Relaxed structures from a DFT study of these cases:
- the reaction Al(acac)* + F* + Hacac(g) → Al(acac)2* + HF(g) at a top Al atom (originally bonded to 3 F and 3 O) on fluorinated α-Al2O3(0001), with 10.2 F per nm²
- the reaction Al(acac)2* + F* → Al vacancy + AlF(acac)2(g) at a top Al atom (originally bonded to 3 F and 3 O) on fluorinated α-Al2O3(0001), with 10.2 F per nm²
- the reaction Al* + 3 F* → Al vacancy + AlF3(g) at a top Al atom (originally bonded to 3 F and 3 O) on fluorinated α-Al2O3(0001), with 10.2 F per nm²
- the reaction Al* + 3 F* + 2 Hacac(g) → Al vacancy + AlF(acac)2(g) + 2 HF(g) at a top Al atom (originally bonded to 3 F and 3 O) on fluorinated α-Al2O3(0001), with 10.2 F per nm²
- the reaction Al(acac)* + F* + Sn(acac)2(g) → Al(acac)2* + SnF(acac)(g) at a top Al atom (originally bonded to 3 F and 3 O) on fluorinated α-Al2O3(0001), with 10.2 F per nm²
- the reaction Al* + 3 F* + 2 Sn(acac)2(g) → Al vacancy + AlF(acac)2(g) + 2 SnF(acac)(g) at a top Al atom (originally bonded to 3 F and 3 O) on fluorinated α-Al2O3(0001), with 10.2 F per nm²
- a top Al atom (originally bonded to 3 F and 3 O) carrying 1 acac (the surface has 1 F fewer) on fluorinated α-Al2O3(0001), with 10.2 F per nm²
- a top Al atom (originally bonded to 3 F and 3 O) carrying 2 acac (the surface has 2 F fewer) on fluorinated α-Al2O3(0001), with 10.2 F per nm²

They can include metastable forms and reference structures, such as a clean host or a free molecule. Learned potentials proposed many of the starting structures, and made any amorphous part.

A slab (Al56C10F26H14O74), relaxed in r2SCAN+rVV10 with the first 42 atoms held:
180
Lattice="12.5758 0 0 -6.2879 10.891 0 0 0 30" pbc="T T F"
F 8.126 1.446 6.001
F 3.639 3.002 6.001
F -0.848 4.56 6
F 7.23 6.113 6.001
F 2.74 7.672 6
F -1.755 9.225 6
F 6.331 10.783 6
Al 0.031 0.167 7.603
Al 8.114 1.724 7.604
Al 3.624 3.28 7.603
Al -0.867 4.836 7.604
Al 7.217 6.391 7.604
Al 2.726 7.947 7.604
Al -1.766 9.503 7.603
F 8.436 0.029 8.319
F 3.944 1.584 8.319
F -0.547 3.14 8.318
F 7.538 4.697 8.318
F 3.046 6.253 8.318
F -1.445 7.808 8.318
F 6.639 9.364 8.318
O 11.106 0.622 8.385
O 1.325 1.072 8.357
O 6.614 2.178 8.385
O 9.409 2.628 8.357
O 2.123 3.734 8.385
O 4.918 4.184 8.357
O -2.368 5.29 8.385
O 0.427 5.74 8.357
O 5.716 6.846 8.385
O -4.065 7.295 8.357
O 1.225 8.402 8.385
O 4.02 8.852 8.357
O -3.267 9.957 8.384
O -0.472 10.407 8.357
Al 5.508 1.033 9.221
Al 1.017 2.589 9.221
Al 9.102 4.145 9.221
Al 4.61 5.701 9.221
Al 0.118 7.257 9.221
Al -4.372 8.813 9.221
Al 3.712 10.369 9.221
Al 2.665 0.473 9.544
Al 10.743 2.023 9.546
Al 6.254 3.578 9.546
Al 1.766 5.136 9.539
Al -2.728 6.693 9.541
Al 5.36 8.251 9.539
Al 0.865 9.809 9.542
O 4.285 0.11 10.465
O 6.815 0.524 10.489
O 9.605 0.899 10.474
O -0.202 1.664 10.471
O 2.321 2.085 10.492
O 5.118 2.455 10.468
O 7.882 3.222 10.471
O 10.406 3.634 10.487
O 0.629 4.011 10.468
O 3.387 4.784 10.459
O 5.919 5.199 10.481
O 8.713 5.567 10.469
O -1.101 6.328 10.467
O 1.422 6.747 10.487
O 4.222 7.127 10.464
O 6.986 7.891 10.468
O -3.067 8.307 10.489
O -0.27 8.673 10.461
O 2.492 9.445 10.467
O 5.018 9.861 10.488
O -4.76 10.236 10.468
Al 0.018 0.011 11.294
Al 8.089 1.567 11.323
Al 3.612 3.129 11.306
Al -0.884 4.669 11.285
Al 7.203 6.232 11.289
Al 2.709 7.79 11.284
Al -1.777 9.348 11.29
Al 5.371 1.03 11.837
Al 0.898 2.576 11.826
Al 8.953 4.131 11.827
Al 4.483 5.703 11.807
Al -0.014 7.25 11.809
Al -4.5 8.817 11.818
Al 3.571 10.37 11.819
O 11.147 0.512 12.629
O 6.668 2.062 12.628
O 2.174 3.625 12.638
O 4.688 4.072 12.62
O -2.325 5.175 12.628
O 2.974 6.367 12.644
O 5.765 6.749 12.624
O 8.291 7.153 12.648
O -1.526 7.909 12.641
O 1.276 8.286 12.62
O 3.798 8.711 12.648
O -3.224 9.851 12.645
O -0.705 10.245 12.623
O 8.352 0.131 12.669
O 1.106 0.925 12.666
O 3.863 1.699 12.652
O 9.181 2.483 12.66
O -0.624 3.245 12.653
O 7.449 4.802 12.665
O 0.205 5.595 12.653
O 6.564 9.476 12.652
Al 2.782 0.577 13.631
Al 10.791 2.12 13.561
Al 6.281 3.664 13.617
Al 1.849 5.229 13.556
Al -2.658 6.793 13.555
Al 5.427 8.355 13.568
Al 0.914 9.893 13.568
Al 12.463 0.01 13.879
Al 7.881 1.518 13.947
Al 3.516 3.11 13.916
Al -1.014 4.661 13.872
Al 7.072 6.233 13.874
Al 2.589 7.787 13.87
Al -1.911 9.358 13.888
O 6.778 0.343 14.725
O 2.354 1.989 14.738
F 5.088 2.726 14.689
O 10.461 3.527 14.737
O 5.981 5.126 14.749
O 1.492 6.635 14.725
O -3.003 8.183 14.735
F -0.319 8.729 14.739
O 5.063 9.757 14.728
F 9.495 0.998 14.846
O -0.45 1.513 14.763
O 7.661 3.067 14.786
F 0.54 4.126 14.822
O 3.164 4.643 14.769
F 8.637 5.681 14.814
O -1.331 6.17 14.761
F 4.148 7.242 14.807
O 6.769 7.752 14.758
O 2.269 9.278 14.772
F -4.852 10.346 14.844
O -2.187 10.837 14.805
Al -0.019 7.086 15.435
Al 0.845 2.43 15.479
Al 8.953 3.99 15.476
Al 4.468 5.553 15.487
Al -4.507 8.656 15.481
Al 3.556 10.203 15.5
Al 5.451 0.467 16
O 4.383 1.66 16.886
O -1.069 9.784 17.007
O 6.889 0.935 17.137
F 0.744 2.671 17.104
F 9.004 4.265 17.101
F 4.441 5.815 17.108
O -0.003 7.165 17.138
F -4.482 8.862 17.113
F 3.615 10.4 17.129
H 2.948 3.749 17.543
C 4.646 2.495 17.834
C -1.697 9.421 18.049
H 3.088 0.042 18.098
C 6.974 1.809 18.059
H -1.384 5.027 18.094
C -0.838 7.066 18.136
H 9.097 1.648 18.158
C 5.904 2.647 18.402
C 3.48 3.26 18.358
C -1.614 8.11 18.58
C 8.258 1.857 18.819
H 2.768 2.558 18.8
C -0.889 5.725 18.779
C -2.553 10.397 18.791
H 0.124 5.352 18.936
H 3.778 4.006 19.09
H 6.041 3.387 19.177
H 4.383 0.243 19.275
H 8.394 2.81 19.324
H -2.243 7.906 19.433
H -3.157 9.901 19.545
H 8.242 1.055 19.563
H -1.442 5.735 19.715

A slab (Al56C10F26H14O74), relaxed in r2SCAN+rVV10 with the first 42 atoms held:
180
Lattice="12.5758 0 0 -6.2879 10.891 0 0 0 30" pbc="T T F"
F 8.126 1.446 6.001
F 3.639 3.002 6.001
F -0.848 4.56 6
F 7.23 6.113 6.001
F 2.74 7.672 6
F -1.755 9.225 6
F 6.331 10.783 6
Al 0.031 0.167 7.603
Al 8.114 1.724 7.604
Al 3.624 3.28 7.603
Al -0.867 4.836 7.604
Al 7.217 6.391 7.604
Al 2.726 7.947 7.604
Al -1.766 9.503 7.603
F 8.436 0.029 8.319
F 3.944 1.584 8.319
F -0.547 3.14 8.318
F 7.538 4.697 8.318
F 3.046 6.253 8.318
F -1.445 7.808 8.318
F 6.639 9.364 8.318
O 11.106 0.622 8.385
O 1.325 1.072 8.357
O 6.614 2.178 8.385
O 9.409 2.628 8.357
O 2.123 3.734 8.385
O 4.918 4.184 8.357
O -2.368 5.29 8.385
O 0.427 5.74 8.357
O 5.716 6.846 8.385
O -4.065 7.295 8.357
O 1.225 8.402 8.385
O 4.02 8.852 8.357
O -3.267 9.957 8.384
O -0.472 10.407 8.357
Al 5.508 1.033 9.221
Al 1.017 2.589 9.221
Al 9.102 4.145 9.221
Al 4.61 5.701 9.221
Al 0.118 7.257 9.221
Al -4.372 8.813 9.221
Al 3.712 10.369 9.221
Al 2.665 0.472 9.543
Al 10.742 2.023 9.547
Al 6.255 3.579 9.546
Al 1.765 5.136 9.538
Al -2.729 6.692 9.542
Al 5.36 8.251 9.54
Al 0.866 9.81 9.542
O 4.288 0.11 10.464
O 6.816 0.525 10.49
O 9.607 0.898 10.477
O -0.201 1.661 10.473
O 2.321 2.083 10.488
O 5.12 2.455 10.467
O 7.879 3.221 10.474
O 10.406 3.632 10.483
O 0.628 4.01 10.465
O 3.386 4.784 10.458
O 5.917 5.2 10.481
O 8.71 5.566 10.47
O -1.102 6.329 10.465
O 1.422 6.748 10.487
O 4.221 7.129 10.465
O 6.985 7.891 10.469
O -3.067 8.306 10.488
O -0.269 8.674 10.459
O 2.492 9.447 10.469
O 5.019 9.861 10.49
O -4.759 10.235 10.469
Al 0.019 0.009 11.297
Al 8.092 1.567 11.328
Al 3.613 3.127 11.299
Al -0.887 4.668 11.281
Al 7.199 6.231 11.294
Al 2.708 7.793 11.285
Al -1.774 9.349 11.283
Al 5.376 1.029 11.839
Al 0.896 2.573 11.823
Al 8.946 4.131 11.83
Al 4.48 5.705 11.807
Al -0.013 7.252 11.809
Al -4.498 8.815 11.818
Al 3.572 10.373 11.823
O 11.155 0.511 12.637
O 3.863 1.698 12.643
O 6.662 2.061 12.64
O -0.623 3.243 12.648
O 2.168 3.62 12.633
O 4.685 4.074 12.618
O -2.33 5.172 12.624
O 0.201 5.594 12.648
O 2.969 6.369 12.642
O 5.76 6.749 12.628
O 8.288 7.152 12.648
O -1.529 7.904 12.636
O 1.273 8.291 12.624
O -3.217 9.849 12.637
O -0.688 10.245 12.625
O 8.354 0.135 12.678
O 1.115 0.926 12.671
O 9.183 2.483 12.656
O 7.438 4.805 12.669
O 3.8 8.715 12.652
O 6.569 9.479 12.655
Al 1.837 5.231 13.549
Al 2.799 0.569 13.628
Al 10.797 2.118 13.564
Al 6.271 3.664 13.633
Al -2.667 6.787 13.556
Al 5.43 8.358 13.569
Al 0.92 9.908 13.591
Al 12.481 0.015 13.887
Al 3.506 3.115 13.898
Al -1.016 4.659 13.865
Al 7.064 6.231 13.881
Al 2.581 7.785 13.868
Al -1.906 9.336 13.866
Al 7.883 1.536 13.956
F 5.048 2.736 14.696
O 10.472 3.521 14.73
O 1.48 6.637 14.723
O -3.007 8.185 14.733
F -0.341 8.72 14.749
O 5.075 9.763 14.739
O 6.827 0.36 14.786
F 9.519 1.008 14.838
O -0.426 1.519 14.775
O 2.389 1.974 14.756
O 7.674 3.095 14.768
F 0.543 4.127 14.81
O 3.141 4.643 14.751
O 5.962 5.133 14.769
F 8.632 5.682 14.82
O -1.342 6.165 14.751
F 4.139 7.245 14.809
O 6.769 7.754 14.754
O 2.273 9.273 14.775
F -4.829 10.345 14.847
O -2.134 10.822 14.768
Al -0.04 7.072 15.44
Al 0.875 2.442 15.482
Al 8.974 3.989 15.482
Al 4.43 5.552 15.481
Al -4.506 8.65 15.499
Al 3.56 10.209 15.483
Al 5.425 0.399 16.028
O 6.014 1.887 16.886
O -0.054 9.909 17.027
F 0.866 2.72 17.104
F 9.049 4.229 17.105
F 4.3 5.813 17.102
O -0.049 7.098 17.142
F -4.571 8.81 17.131
F 3.52 10.416 17.115
O 3.975 0.287 17.238
H 6.553 4.406 17.394
C 5.444 2.63 17.774
C 3.546 1.131 18.084
H 1.962 5.57 18.062
C 0.765 7.308 18.139
C 0.658 9.81 18.071
H 7.807 0.868 18.157
C 6.241 3.797 18.243
H 1.676 0.13 18.274
C 4.204 2.348 18.331
C 1.092 8.564 18.591
H 7.165 3.434 18.7
C 7.351 0.143 18.829
C 1.302 6.076 18.776
C 2.347 0.736 18.881
H 5.691 4.416 18.945
H 0.481 5.388 18.988
H 3.788 3.034 19.054
H 6.455 0.608 19.253
H 1.827 1.599 19.287
H 1.749 8.609 19.447
H 1.756 10.794 19.63
H 2.683 0.101 19.707
H 1.866 6.289 19.68

A slab (Al56C10F26H14O74), relaxed in r2SCAN+rVV10 with the first 42 atoms held:
180
Lattice="12.5758 0 0 -6.2879 10.891 0 0 0 30" pbc="T T F"
F 8.126 1.446 6.001
F 3.639 3.002 6.001
F -0.848 4.56 6
F 7.23 6.113 6.001
F 2.74 7.672 6
F -1.755 9.225 6
F 6.331 10.783 6
Al 0.031 0.167 7.603
Al 8.114 1.724 7.604
Al 3.624 3.28 7.603
Al -0.867 4.836 7.604
Al 7.217 6.391 7.604
Al 2.726 7.947 7.604
Al -1.766 9.503 7.603
F 8.436 0.029 8.319
F 3.944 1.584 8.319
F -0.547 3.14 8.318
F 7.538 4.697 8.318
F 3.046 6.253 8.318
F -1.445 7.808 8.318
F 6.639 9.364 8.318
O 11.106 0.622 8.385
O 1.325 1.072 8.357
O 6.614 2.178 8.385
O 9.409 2.628 8.357
O 2.123 3.734 8.385
O 4.918 4.184 8.357
O -2.368 5.29 8.385
O 0.427 5.74 8.357
O 5.716 6.846 8.385
O -4.065 7.295 8.357
O 1.225 8.402 8.385
O 4.02 8.852 8.357
O -3.267 9.957 8.384
O -0.472 10.407 8.357
Al 5.508 1.033 9.221
Al 1.017 2.589 9.221
Al 9.102 4.145 9.221
Al 4.61 5.701 9.221
Al 0.118 7.257 9.221
Al -4.372 8.813 9.221
Al 3.712 10.369 9.221
Al 2.666 0.473 9.54
Al 10.746 2.028 9.543
Al 6.257 3.583 9.543
Al 1.76 5.135 9.545
Al -2.729 6.691 9.546
Al 5.36 8.249 9.538
Al 0.866 9.806 9.54
O 4.291 0.108 10.468
O 6.815 0.521 10.483
O 9.612 0.896 10.466
O -0.201 1.666 10.474
O 2.321 2.085 10.487
O 5.12 2.456 10.464
O 7.883 3.22 10.465
O 10.408 3.633 10.49
O 0.622 4.011 10.478
O 3.386 4.781 10.463
O 5.915 5.2 10.481
O 8.714 5.567 10.469
O -1.103 6.33 10.475
O 1.42 6.744 10.488
O 4.22 7.126 10.466
O 6.982 7.897 10.46
O -3.064 8.314 10.484
O -0.269 8.676 10.469
O 2.494 9.441 10.466
O 5.018 9.861 10.489
O -4.758 10.241 10.469
Al 0.018 0.012 11.292
Al 8.098 1.566 11.291
Al 3.611 3.127 11.293
Al -0.895 4.673 11.316
Al 7.204 6.238 11.299
Al 2.707 7.784 11.283
Al -1.776 9.343 11.292
Al 5.376 1.034 11.822
Al 0.884 2.587 11.825
Al 8.953 4.138 11.841
Al 4.489 5.699 11.812
Al -0.03 7.244 11.824
Al -4.496 8.819 11.81
Al 3.585 10.364 11.812
O 8.36 0.127 12.643
O 11.162 0.507 12.629
O 3.86 1.701 12.632
O 6.669 2.058 12.617
O 9.19 2.472 12.649
O 2.166 3.621 12.641
O 4.689 4.059 12.63
O 7.437 4.806 12.639
O -2.319 5.163 12.641
O 5.765 6.741 12.631
O 8.285 7.183 12.621
O 1.276 8.28 12.623
O 3.803 8.705 12.649
O 6.572 9.481 12.649
O -3.217 9.867 12.643
O -0.69 10.262 12.646
O 1.111 0.934 12.665
O -0.629 3.241 12.681
O 0.199 5.594 12.669
O 2.972 6.359 12.651
O -1.539 7.911 12.662
Al 2.76 0.591 13.587
Al 10.804 2.105 13.583
Al 6.309 3.669 13.617
Al 1.829 5.227 13.56
Al -2.707 6.777 13.618
Al 5.442 8.345 13.557
Al 0.946 9.893 13.555
Al 12.476 -0.001 13.882
Al 7.942 1.557 13.879
Al 3.515 3.118 13.89
Al -1.072 4.645 13.929
Al 7.102 6.216 13.895
Al 2.596 7.774 13.87
Al -1.91 9.364 13.878
O 6.899 0.376 14.749
F 5.066 2.643 14.695
O 7.675 3.082 14.739
O 5.969 5.107 14.747
F 8.662 5.82 14.683
O 1.495 6.637 14.744
F -0.314 8.769 14.742
O 5.079 9.746 14.729
O 4.114 0.003 14.785
F 9.554 0.963 14.764
O -0.417 1.495 14.783
O 2.387 1.983 14.752
O 10.448 3.469 14.8
O 3.155 4.632 14.766
O -1.32 6.179 14.785
F 4.139 7.232 14.83
O 6.756 7.75 14.755
O -2.989 8.239 14.764
O 2.278 9.272 14.761
F -4.83 10.344 14.835
F 0.528 4.117 14.853
Al -0.019 7.111 15.429
Al 0.871 2.43 15.485
Al 4.459 5.542 15.479
Al -4.521 8.639 15.487
Al 3.57 10.19 15.482
Al 5.488 0.599 15.76
Al 8.983 3.569 15.81
O 5.793 1.871 16.952
O 8.832 2.177 16.962
F 9.004 4.782 16.962
O -0.832 10.098 16.965
F 0.889 2.625 17.125
F 4.426 5.737 17.116
O -0.056 7.372 17.126
F -4.536 8.887 17.116
F 3.574 10.328 17.122
H 3.288 0.496 17.582
C -1.646 9.753 17.884
C 6.038 2.354 18.112
H -1.799 5.455 18.083
C -0.927 7.362 18.089
C 8.566 2.149 18.214
H 3.94 2.697 18.444
C -2.633 10.753 18.393
H 4.971 4.114 18.528
C -1.649 8.476 18.474
C -1.149 6.045 18.743
C 7.282 2.31 18.751
C 4.906 3.053 18.795
H -0.202 5.514 18.845
H 10.189 1.016 18.887
H 10.486 2.745 18.889
H -3.48 10.273 18.874
H 4.16 0.506 19.119
C 9.737 1.983 19.122
H -2.372 8.322 19.261
H -1.646 6.14 19.706
H 7.256 2.537 19.809
H 4.975 2.983 19.88
H 9.47 2.023 20.175

A slab (Al56C10F26H14O74), relaxed in r2SCAN+rVV10 with the first 42 atoms held:
180
Lattice="12.5758 0 0 -6.2879 10.891 0 0 0 30" pbc="T T F"
F 8.126 1.446 6.001
F 3.639 3.002 6.001
F -0.848 4.56 6
F 7.23 6.113 6.001
F 2.74 7.672 6
F -1.755 9.225 6
F 6.331 10.783 6
Al 0.031 0.167 7.603
Al 8.114 1.724 7.604
Al 3.624 3.28 7.603
Al -0.867 4.836 7.604
Al 7.217 6.391 7.604
Al 2.726 7.947 7.604
Al -1.766 9.503 7.603
F 8.436 0.029 8.319
F 3.944 1.584 8.319
F -0.547 3.14 8.318
F 7.538 4.697 8.318
F 3.046 6.253 8.318
F -1.445 7.808 8.318
F 6.639 9.364 8.318
O 11.106 0.622 8.385
O 1.325 1.072 8.357
O 6.614 2.178 8.385
O 9.409 2.628 8.357
O 2.123 3.734 8.385
O 4.918 4.184 8.357
O -2.368 5.29 8.385
O 0.427 5.74 8.357
O 5.716 6.846 8.385
O -4.065 7.295 8.357
O 1.225 8.402 8.385
O 4.02 8.852 8.357
O -3.267 9.957 8.384
O -0.472 10.407 8.357
Al 5.508 1.033 9.221
Al 1.017 2.589 9.221
Al 9.102 4.145 9.221
Al 4.61 5.701 9.221
Al 0.118 7.257 9.221
Al -4.372 8.813 9.221
Al 3.712 10.369 9.221
Al 2.67 0.476 9.54
Al 10.747 2.03 9.536
Al 1.765 5.134 9.546
Al -2.729 6.693 9.541
Al 5.359 8.245 9.537
Al 0.867 9.809 9.539
Al 6.254 3.581 9.551
O 4.296 0.112 10.47
O 6.813 0.524 10.498
O 9.614 0.905 10.467
O -0.205 1.674 10.457
O 2.326 2.085 10.487
O 5.128 2.455 10.483
O 7.884 3.222 10.473
O 10.41 3.643 10.491
O 0.623 4.014 10.477
O 3.388 4.779 10.464
O 5.918 5.195 10.477
O 8.716 5.569 10.476
O -1.11 6.339 10.47
O 1.419 6.748 10.48
O 4.222 7.12 10.464
O 6.988 7.886 10.463
O -3.063 8.308 10.487
O -0.274 8.687 10.472
O 2.494 9.441 10.463
O 5.022 9.856 10.476
O -4.754 10.236 10.461
Al 0.024 0.018 11.262
Al 8.093 1.571 11.311
Al 3.608 3.128 11.322
Al -0.89 4.686 11.307
Al 7.19 6.224 11.301
Al 2.71 7.77 11.285
Al -1.784 9.357 11.284
Al 0.9 2.606 11.828
Al 8.955 4.17 11.829
Al 4.469 5.688 11.826
Al -0.02 7.249 11.812
Al -4.491 8.797 11.807
Al 3.586 10.343 11.795
Al 5.392 1.062 11.856
O 8.392 0.167 12.626
O 11.181 0.477 12.586
O 1.074 0.944 12.624
O 9.208 2.522 12.647
O 2.189 3.62 12.636
O 4.702 4.057 12.636
O 0.195 5.61 12.635
O 5.77 6.729 12.624
O 8.305 7.155 12.637
O 1.269 8.297 12.599
O 3.807 8.692 12.627
O 6.574 9.453 12.626
O -3.207 9.857 12.62
O 3.867 1.677 12.657
O 6.712 2.051 12.686
O -0.63 3.226 12.679
O 7.445 4.796 12.661
O -2.304 5.152 12.675
O 2.954 6.359 12.66
O -1.519 7.922 12.671
O -0.683 10.29 12.701
Al 10.782 2.048 13.424
Al 2.668 0.57 13.539
Al 0.976 9.919 13.485
Al 1.806 5.209 13.636
Al -2.674 6.791 13.619
Al 5.436 8.316 13.557
Al 6.302 3.65 13.67
Al 3.528 3.116 13.927
Al -0.956 4.67 13.92
Al 7.11 6.237 13.888
Al 2.589 7.8 13.866
Al -1.896 9.342 13.874
Al 6.192 10.807 13.853
Al 8.098 1.599 13.96
F 6.985 0.406 14.7
O 2.423 1.977 14.722
F 5.08 2.744 14.748
F 8.705 5.691 14.701
O 1.487 6.705 14.746
O 6.794 7.773 14.734
O 2.261 9.362 14.659
O 5.058 9.703 14.707
F -2.273 10.827 14.723
O -0.44 1.43 14.82
O 7.716 3.106 14.833
F 0.579 4.292 14.75
O 3.179 4.656 14.775
O 6.014 5.138 14.771
O -1.316 6.206 14.796
F 4.155 7.228 14.815
O -3.025 8.259 14.751
F -0.362 8.857 14.842
O 9.655 1.066 14.869
O 10.535 3.501 14.9
O -4.878 10.562 14.911
Al 4.486 5.542 15.478
Al -0.022 7.167 15.459
Al -4.558 8.818 15.459
Al 3.582 10.184 15.517
Al 1.172 1.38 15.738
Al 8.915 4.017 15.725
Al 10.857 2.006 16.025
O -0.053 2.532 16.851
O 3.246 8.96 16.875
O 10.742 0.388 17.023
F 9.576 2.732 16.994
F 8.665 5.01 17.038
H -0.95 4.995 17.088
F 4.433 5.661 17.132
F 0.001 7.401 17.101
F -4.625 8.925 17.113
O 2.107 1.188 17.283
C 0.424 3.472 17.638
H 4.574 2.169 17.674
C 2.506 2.213 17.937
C -0.492 4.578 17.988
C 1.717 3.372 18.11
C 3.365 8.883 18.13
C 10.801 0.142 18.322
H 3.349 6.814 18.449
C 3.871 2.129 18.514
H 0.013 5.374 18.526
H 1.76 7.566 18.454
H -1.327 4.204 18.587
H 2.123 4.193 18.681
C 2.791 7.689 18.796
C 4.004 9.892 18.878
H -0.068 1.226 18.98
H 4.009 1.157 18.989
H 10.989 2.134 19.048
C 11.442 1.154 19.204
H 4.093 2.943 19.199
H 2.838 7.761 19.88
H 4.089 9.768 19.946
H 11.323 0.872 20.246

A slab (Al56C10F26H14O74), relaxed in r2SCAN+rVV10 with the first 42 atoms held:
180
Lattice="12.5758 0 0 -6.2879 10.891 0 0 0 30" pbc="T T F"
F 8.126 1.446 6.001
F 3.639 3.002 6.001
F -0.848 4.56 6
F 7.23 6.113 6.001
F 2.74 7.672 6
F -1.755 9.225 6
F 6.331 10.783 6
Al 0.031 0.167 7.603
Al 8.114 1.724 7.604
Al 3.624 3.28 7.603
Al -0.867 4.836 7.604
Al 7.217 6.391 7.604
Al 2.726 7.947 7.604
Al -1.766 9.503 7.603
F 8.436 0.029 8.319
F 3.944 1.584 8.319
F -0.547 3.14 8.318
F 7.538 4.697 8.318
F 3.046 6.253 8.318
F -1.445 7.808 8.318
F 6.639 9.364 8.318
O 11.106 0.622 8.385
O 1.325 1.072 8.357
O 6.614 2.178 8.385
O 9.409 2.628 8.357
O 2.123 3.734 8.385
O 4.918 4.184 8.357
O -2.368 5.29 8.385
O 0.427 5.74 8.357
O 5.716 6.846 8.385
O -4.065 7.295 8.357
O 1.225 8.402 8.385
O 4.02 8.852 8.357
O -3.267 9.957 8.384
O -0.472 10.407 8.357
Al 5.508 1.033 9.221
Al 1.017 2.589 9.221
Al 9.102 4.145 9.221
Al 4.61 5.701 9.221
Al 0.118 7.257 9.221
Al -4.372 8.813 9.221
Al 3.712 10.369 9.221
Al 2.67 0.477 9.542
Al 10.749 2.029 9.538
Al 6.251 3.581 9.548
Al 1.766 5.134 9.548
Al -2.727 6.693 9.538
Al 5.357 8.247 9.54
Al 0.869 9.808 9.538
O 4.297 0.108 10.471
O 6.813 0.522 10.492
O 9.618 0.905 10.469
O -0.202 1.67 10.464
O 2.325 2.083 10.492
O 5.124 2.454 10.481
O 7.88 3.226 10.463
O 10.411 3.643 10.486
O 0.626 4.012 10.48
O 3.385 4.778 10.467
O 5.914 5.196 10.474
O 8.714 5.571 10.471
O -1.108 6.337 10.466
O 1.42 6.749 10.481
O 4.219 7.122 10.464
O 6.987 7.89 10.463
O -3.064 8.305 10.485
O -0.271 8.685 10.469
O 2.497 9.442 10.463
O 5.022 9.863 10.485
O -4.752 10.239 10.469
Al 0.027 0.018 11.282
Al 8.088 1.572 11.303
Al 3.609 3.125 11.33
Al -0.89 4.683 11.303
Al 7.186 6.227 11.291
Al 2.711 7.777 11.29
Al -1.781 9.35 11.279
Al 0.899 2.603 11.836
Al 8.946 4.172 11.816
Al 4.463 5.692 11.826
Al -0.009 7.242 11.809
Al -4.494 8.799 11.81
Al 3.592 10.353 11.803
Al 5.391 1.053 11.852
O 8.388 0.166 12.619
O 11.19 0.499 12.616
O 9.185 2.523 12.617
O 4.696 4.059 12.633
O 7.435 4.804 12.644
O 0.197 5.603 12.631
O 5.765 6.74 12.617
O 8.304 7.152 12.636
O 1.274 8.295 12.602
O 3.808 8.701 12.631
O 6.574 9.469 12.635
O -3.195 9.845 12.615
O 1.079 0.954 12.658
O 3.87 1.671 12.658
O 6.703 2.046 12.67
O -0.633 3.216 12.679
O 2.19 3.605 12.659
O -2.31 5.149 12.665
O 2.954 6.358 12.665
O -1.51 7.911 12.659
O -0.676 10.279 12.698
Al 10.738 2.071 13.43
Al 2.694 0.55 13.536
Al 0.983 9.916 13.489
Al 6.289 3.653 13.647
Al 1.809 5.203 13.644
Al -2.664 6.778 13.596
Al 5.433 8.334 13.561
Al 8.084 1.599 13.946
Al -0.948 4.656 13.913
Al 7.092 6.237 13.868
Al 2.588 7.801 13.877
Al -1.876 9.319 13.867
Al 6.188 10.84 13.89
Al 3.531 3.104 13.951
F 6.986 0.407 14.697
F 5.095 2.742 14.733
F 0.582 4.283 14.746
F 8.668 5.667 14.722
O 6.79 7.765 14.731
O -3.009 8.227 14.733
O 2.268 9.367 14.667
O 5.068 9.717 14.725
F -2.249 10.794 14.722
O 9.674 1.07 14.819
O 2.49 1.927 14.78
O 7.695 3.131 14.781
O 10.496 3.471 14.808
O 3.181 4.651 14.789
O 6.007 5.142 14.761
O -1.325 6.184 14.786
O 1.485 6.698 14.751
F 4.156 7.236 14.804
F -0.356 8.83 14.841
O -4.838 10.514 14.883
O -0.385 1.449 14.989
Al -4.538 8.786 15.43
Al 4.486 5.553 15.479
Al -0.031 7.134 15.472
Al 3.587 10.202 15.534
Al 8.94 4.001 15.636
Al 1.252 1.262 15.749
Al 10.791 2.054 16.071
F 9.259 2.639 16.834
O 3.29 8.967 16.885
O 10.649 0.453 17.049
O -0.726 3.141 17.042
O 9.166 5.073 17.028
F 4.479 5.741 17.123
F -0.016 7.374 17.11
F -4.522 8.816 17.091
H 1.506 4.549 17.207
F 1.296 1.184 17.397
C -0.479 4.143 17.796
C -2.72 5.413 18.049
C 0.968 4.313 18.134
C 3.344 8.925 18.148
C -1.399 5.046 18.346
C 10.665 0.24 18.358
H -3.528 7.337 18.4
H 1.381 3.368 18.492
H 3.334 6.847 18.461
H 1.749 7.599 18.466
H 1.144 5.111 18.849
C 2.78 7.723 18.808
H -0.328 1.512 18.936
C -3.403 6.394 18.942
C 3.893 9.975 18.908
H 10.643 2.231 19.111
H -0.962 5.677 19.107
C 11.216 1.308 19.228
H 8.165 6.033 19.155
H -2.86 6.568 19.866
H 2.82 7.791 19.893
H 3.919 9.877 19.982
H 11.181 0.997 20.269
